Relaxed structures from a DFT study of these cases:
- the reaction Si* + F* + Hacnac(g) → Si(acnac)* + HF(g) (acnac = 4-iminopent-2-en-2-olate) at a top Si atom (originally bonded to 3 O and 1 F) on α-cristobalite SiO2(101) with 4.9 F per nm²
- a top Si atom (originally bonded to 3 O and 1 F) carrying 1 acnac (the surface has 1 F fewer; acnac = 4-iminopent-2-en-2-olate) on α-cristobalite SiO2(101) with 4.9 F per nm²

They can include metastable forms and reference structures, such as a clean host or a free molecule. Learned potentials proposed many of the starting structures, and made any amorphous part.

A slab (C5F7H16NO57Si32), relaxed in r2SCAN+rVV10 with the first 40 atoms held:
118
Lattice="12.8567 0 0 -2.0524 12.6918 0 0 0 27.5" pbc="T T F"
H 7.08 2.814 6
H 3.353 5.987 6
H -0.375 9.16 6
H 8.755 12.333 6
H 1.73 0.184 6.474
H 10.859 3.357 6.474
H 7.132 6.53 6.474
H 3.405 9.703 6.474
O 5.86 1.102 7.332
O 2.133 4.275 7.332
O 11.262 7.448 7.332
O 7.535 10.621 7.332
Si 6.589 2.542 7.355
Si 2.862 5.715 7.355
Si -0.866 8.888 7.355
Si 8.264 12.061 7.355
Si 2.254 0.295 7.843
O 9.267 0.518 7.773
Si 11.383 3.467 7.843
O 5.539 3.691 7.773
Si 7.656 6.64 7.843
O 1.812 6.864 7.773
Si 3.929 9.813 7.843
O 10.941 10.037 7.773
O 0 2.816 7.898
O 9.129 5.989 7.898
O 5.402 9.162 7.898
O 1.675 12.335 7.898
Si 5.232 0.017 8.345
O 2.383 1.84 8.29
Si 1.505 3.19 8.345
O 11.512 5.013 8.29
Si 10.634 6.363 8.345
O 7.785 8.186 8.29
Si 6.907 9.536 8.345
O 4.058 11.358 8.29
O 7.806 2.577 8.414
O 4.078 5.75 8.414
O 0.351 8.923 8.414
O 9.481 12.096 8.414
Si 9.104 1.72 8.844
Si 5.374 4.889 8.847
Si 1.65 8.065 8.843
Si 10.779 11.239 8.841
O 10.406 2.676 8.867
O 6.679 5.847 8.865
O 2.954 9.019 8.867
O -0.774 12.191 8.868
O 5.244 0.673 9.824
O 1.531 3.828 9.822
O 10.684 7 9.833
O 6.934 10.139 9.846
O 8.922 1.11 10.327
O 5.166 4.286 10.322
O 1.45 7.478 10.334
O 10.575 10.645 10.33
Si 4.704 0.415 11.331
O 0.271 2.072 11.299
Si 1.047 3.497 11.323
O 9.539 5.215 11.339
Si 10.202 6.684 11.338
Si 6.441 9.812 11.347
O 1.957 11.626 11.286
O 5.795 8.332 11.371
O 7.365 3.779 11.709
Si 9.547 1.217 11.813
Si 5.841 4.316 11.791
O -0.008 4.645 11.774
O 3.588 6.965 11.812
Si 2.116 7.611 11.8
O 9.126 7.793 11.802
O -0.155 10.112 11.824
Si -1.629 10.768 11.801
O 5.355 10.913 11.802
O 11.025 0.563 11.866
O 3.671 1.504 11.853
O 2.241 9.165 12.242
Si 1.349 10.501 12.243
O 5.973 0.353 12.342
Si 12.529 0.957 12.283
O 9.699 2.757 12.277
O 2.267 3.52 12.34
Si 8.828 4.111 12.267
O 5.913 5.856 12.308
Si 5.092 7.231 12.317
O -1.481 12.312 12.261
O 11.442 6.761 12.37
O 7.689 9.904 12.369
O 8.58 0.402 12.808
O 5.036 3.358 12.768
Si -0.134 5.881 12.793
O 1.18 6.81 12.84
Si 8.971 9.041 12.812
O 10.287 9.968 12.835
Si 5.197 12.186 12.784
Si 3.533 2.749 13.046
F 8.759 4.671 13.738
F 1.332 11.084 13.724
F 12.557 1.515 13.761
F 5.066 7.797 13.789
H 3.189 0.556 13.957
N 3.107 1.518 14.26
F -0.342 5.343 14.258
F 8.752 8.512 14.273
F 4.968 11.67 14.252
O 3.431 4.025 14.379
C 2.454 1.644 15.423
H -0.79 12.578 15.387
C 2.77 4.036 15.473
H 2.008 6.001 15.507
C 2.228 2.874 16.018
C 1.969 0.383 16.056
C 2.637 5.364 16.133
H 3.617 5.841 16.191
H 0.751 12.388 16.212
H 1.676 2.922 16.944
H 1.479 0.577 17.007
H 2.195 5.289 17.124

A slab (C5F7H16NO57Si32), relaxed in r2SCAN+rVV10 with the first 40 atoms held:
118
Lattice="12.8567 0 0 -2.0524 12.6918 0 0 0 27.5" pbc="T T F"
H 7.08 2.814 6
H 3.353 5.987 6
H -0.375 9.16 6
H 8.755 12.333 6
H 1.73 0.184 6.474
H 10.859 3.357 6.474
H 7.132 6.53 6.474
H 3.405 9.703 6.474
O 5.86 1.102 7.332
O 2.133 4.275 7.332
O 11.262 7.448 7.332
O 7.535 10.621 7.332
Si 6.589 2.542 7.355
Si 2.862 5.715 7.355
Si -0.866 8.888 7.355
Si 8.264 12.061 7.355
Si 2.254 0.295 7.843
O 9.267 0.518 7.773
Si 11.383 3.467 7.843
O 5.539 3.691 7.773
Si 7.656 6.64 7.843
O 1.812 6.864 7.773
Si 3.929 9.813 7.843
O 10.941 10.037 7.773
O 0 2.816 7.898
O 9.129 5.989 7.898
O 5.402 9.162 7.898
O 1.675 12.335 7.898
Si 5.232 0.017 8.345
O 2.383 1.84 8.29
Si 1.505 3.19 8.345
O 11.512 5.013 8.29
Si 10.634 6.363 8.345
O 7.785 8.186 8.29
Si 6.907 9.536 8.345
O 4.058 11.358 8.29
O 7.806 2.577 8.414
O 4.078 5.75 8.414
O 0.351 8.923 8.414
O 9.481 12.096 8.414
Si 9.104 1.72 8.844
Si 5.374 4.889 8.847
Si 1.65 8.064 8.843
Si 10.779 11.239 8.841
O 10.406 2.676 8.866
O 6.679 5.847 8.864
O 2.954 9.019 8.867
O -0.774 12.191 8.868
O 5.243 0.674 9.824
O 1.532 3.828 9.822
O 10.685 6.999 9.833
O 6.935 10.138 9.846
O 8.925 1.11 10.328
O 5.165 4.286 10.321
O 1.45 7.477 10.333
O 10.574 10.643 10.329
Si 4.702 0.415 11.331
O 0.269 2.073 11.297
Si 1.047 3.497 11.323
O 9.539 5.216 11.339
Si 10.203 6.684 11.338
Si 6.441 9.811 11.347
O 1.953 11.626 11.282
O 5.795 8.331 11.369
O 7.364 3.78 11.706
Si 9.547 1.218 11.815
Si 5.84 4.316 11.79
O -0.007 4.646 11.773
O 3.588 6.964 11.813
Si 2.116 7.612 11.799
O 9.127 7.794 11.8
O -0.156 10.11 11.824
Si -1.629 10.768 11.8
O 5.356 10.913 11.801
O 11.025 0.565 11.873
O 3.668 1.503 11.855
O 2.241 9.166 12.238
Si 1.348 10.501 12.241
O 5.97 0.35 12.342
Si 12.531 0.958 12.283
O 9.697 2.758 12.279
O 2.266 3.517 12.341
Si 8.827 4.112 12.266
O 5.913 5.856 12.307
Si 5.092 7.23 12.317
O -1.48 12.312 12.257
O 11.442 6.761 12.371
O 7.688 9.902 12.371
O 8.577 0.403 12.808
O 5.035 3.357 12.766
Si -0.133 5.881 12.793
O 1.179 6.812 12.841
Si 8.972 9.041 12.811
O 10.286 9.97 12.835
Si 5.196 12.185 12.783
Si 3.533 2.748 13.047
F 8.755 4.674 13.737
F 1.333 11.083 13.721
F 12.567 1.516 13.762
F 5.067 7.798 13.788
H 3.191 0.557 13.961
N 3.116 1.52 14.265
F -0.341 5.342 14.258
F 8.755 8.509 14.272
F 4.968 11.667 14.251
O 3.432 4.029 14.377
C 2.481 1.646 15.439
C 2.786 4.039 15.479
H 1.965 5.979 15.537
H -0.834 12.634 15.461
C 2.263 2.875 16.038
C 2.004 0.385 16.078
C 2.648 5.369 16.135
H 3.613 5.877 16.138
H 0.764 12.351 16.137
H 1.729 2.922 16.974
H 1.607 0.567 17.073
H 2.258 5.291 17.147

A slab (C5F7H16NO57Si32), relaxed in r2SCAN+rVV10 with the first 40 atoms held:
118
Lattice="12.8567 0 0 -2.0524 12.6918 0 0 0 27.5" pbc="T T F"
H 7.08 2.814 6
H 3.353 5.987 6
H -0.375 9.16 6
H 8.755 12.333 6
H 1.73 0.184 6.474
H 10.859 3.357 6.474
H 7.132 6.53 6.474
H 3.405 9.703 6.474
O 5.86 1.102 7.332
O 2.133 4.275 7.332
O 11.262 7.448 7.332
O 7.535 10.621 7.332
Si 6.589 2.542 7.355
Si 2.862 5.715 7.355
Si -0.866 8.888 7.355
Si 8.264 12.061 7.355
Si 2.254 0.295 7.843
O 9.267 0.518 7.773
Si 11.383 3.467 7.843
O 5.539 3.691 7.773
Si 7.656 6.64 7.843
O 1.812 6.864 7.773
Si 3.929 9.813 7.843
O 10.941 10.037 7.773
O 0 2.816 7.898
O 9.129 5.989 7.898
O 5.402 9.162 7.898
O 1.675 12.335 7.898
Si 5.232 0.017 8.345
O 2.383 1.84 8.29
Si 1.505 3.19 8.345
O 11.512 5.013 8.29
Si 10.634 6.363 8.345
O 7.785 8.186 8.29
Si 6.907 9.536 8.345
O 4.058 11.358 8.29
O 7.806 2.577 8.414
O 4.078 5.75 8.414
O 0.351 8.923 8.414
O 9.481 12.096 8.414
Si 9.103 1.72 8.844
Si 5.374 4.888 8.845
Si 1.65 8.064 8.838
Si 10.78 11.239 8.842
O 10.406 2.676 8.867
O 6.679 5.848 8.865
O 2.954 9.019 8.867
O -0.775 12.193 8.867
O 5.233 0.657 9.831
O 1.54 3.835 9.82
O 10.682 7 9.834
O 6.937 10.156 9.838
O 8.915 1.117 10.329
O 5.17 4.283 10.32
O 1.452 7.454 10.319
O 10.591 10.64 10.331
O 0.251 2.106 11.293
Si 1.03 3.527 11.316
Si 10.185 6.71 11.339
Si 6.427 9.867 11.339
Si 4.698 0.476 11.355
O 9.494 5.255 11.35
O 5.746 8.401 11.365
O 1.919 11.706 11.387
O 7.348 3.775 11.743
O -0.02 4.692 11.739
Si 9.548 1.243 11.81
O 3.724 1.646 11.807
Si 5.838 4.353 11.788
O 3.58 6.953 11.83
Si 2.114 7.626 11.781
O 9.122 7.841 11.785
Si -1.621 10.788 11.805
O 5.358 10.988 11.777
O 11.02 0.58 11.858
O -0.151 10.131 11.864
O 5.946 5.913 12.249
O 2.266 9.187 12.159
O -1.482 12.34 12.236
O 5.985 0.43 12.347
Si 12.523 0.979 12.272
O 9.709 2.789 12.255
Si 8.818 4.128 12.276
Si 5.09 7.266 12.293
Si 1.358 10.513 12.289
O 2.223 3.56 12.368
O 11.418 6.78 12.382
O 7.67 9.937 12.368
O 8.584 0.45 12.826
O 4.984 3.506 12.827
Si -0.141 5.91 12.779
O 1.165 6.852 12.834
Si 8.96 9.081 12.803
O 10.272 10.01 12.839
Si 5.194 12.244 12.782
Si 3.504 2.792 13.061
F 12.546 1.535 13.75
F 8.761 4.67 13.754
F 5.066 7.78 13.787
F 1.385 10.939 13.808
O 3.08 1.511 14.121
F -0.325 5.344 14.239
F 4.962 11.696 14.239
F 8.732 8.539 14.259
H 3.734 4.917 14.382
N 3.345 3.993 14.531
H -0.649 12.351 14.87
C 2.387 1.497 15.249
C 2.647 3.875 15.626
C 1.96 0.142 15.675
H 0.788 12.216 15.859
C 2.107 2.616 15.977
H 3.088 5.876 16.272
H 1.387 5.396 16.368
C 2.415 5.053 16.511
H 1.347 0.186 16.572
H 1.519 2.524 16.877
H 2.528 4.783 17.561
